Relaxed structures from a DFT study of the reaction NH3* → NH2* + H* on Rh(111) precovered with 2.0 CH2CHCH2 per nm²

They can include metastable forms and reference structures, such as a clean host or a free molecule. Learned potentials proposed many of the starting structures, and made any amorphous part.

A slab (C6H10Rh64), relaxed in rev-vdW-DF2 with the first 32 atoms held:
80
Lattice="10.7803 0 0 -5.3901 9.336 0 0 0 22.5" pbc="T T F"
Rh 0 1.556 6
Rh 2.695 1.556 6
Rh 5.39 1.556 6
Rh 8.085 1.556 6
Rh -1.347 3.89 6
Rh 1.347 3.89 6
Rh 4.043 3.89 6
Rh 6.738 3.89 6
Rh -2.695 6.224 6
Rh 0 6.224 6
Rh 2.695 6.224 6
Rh 5.39 6.224 6
Rh -4.043 8.558 6
Rh -1.348 8.558 6
Rh 1.348 8.558 6
Rh 4.043 8.558 6
Rh 1.347 0.778 8.2
Rh 4.043 0.778 8.2
Rh 6.738 0.778 8.2
Rh 9.433 0.778 8.2
Rh 0 3.112 8.2
Rh 2.695 3.112 8.2
Rh 5.39 3.112 8.2
Rh 8.085 3.112 8.2
Rh -1.347 5.446 8.2
Rh 1.347 5.446 8.2
Rh 4.043 5.446 8.2
Rh 6.738 5.446 8.2
Rh -2.695 7.78 8.2
Rh 0 7.78 8.2
Rh 2.695 7.78 8.2
Rh 5.39 7.78 8.2
Rh 2.687 -0.001 10.361
Rh -1.355 2.346 10.376
Rh 1.333 2.335 10.36
Rh 4.039 2.333 10.358
Rh 6.742 2.334 10.352
Rh -2.691 4.678 10.386
Rh -0.015 4.674 10.369
Rh 2.682 4.687 10.369
Rh 5.39 4.678 10.355
Rh -4.032 6.996 10.388
Rh -1.356 7 10.371
Rh 1.333 7.01 10.378
Rh 4.043 7.017 10.373
Rh 0.009 9.328 10.377
Rh 2.694 9.331 10.387
Rh 5.364 9.328 10.394
Rh 0.004 1.575 12.521
Rh 2.687 1.567 12.526
Rh 5.366 1.576 12.521
Rh 8.061 1.592 12.509
Rh 1.349 3.888 12.526
Rh 4.027 3.89 12.522
Rh 6.695 3.885 12.509
Rh 0.007 6.247 12.516
Rh 2.692 6.199 12.518
Rh 5.378 6.214 12.516
Rh -4.042 8.58 12.521
Rh -1.363 8.585 12.514
Rh -1.359 3.881 12.632
Rh 1.329 8.589 12.638
Rh -2.712 6.242 12.708
Rh 4.045 8.57 12.703
C -1.559 4.187 14.71
C -1.73 5.63 14.704
C 3.006 8.05 14.714
C 1.675 8.632 14.716
H -0.817 6.231 14.844
C -2.977 6.307 14.824
C 4.216 8.79 14.822
H 3.067 6.96 14.857
H 7.01 0.339 15.059
H 9.547 0.512 15.101
H 8.35 3.618 15.061
H -0.612 3.833 15.137
H 6.924 5.722 15.116
H -2.975 7.344 15.172
H 0.892 8.002 15.156
H 5.114 8.275 15.174
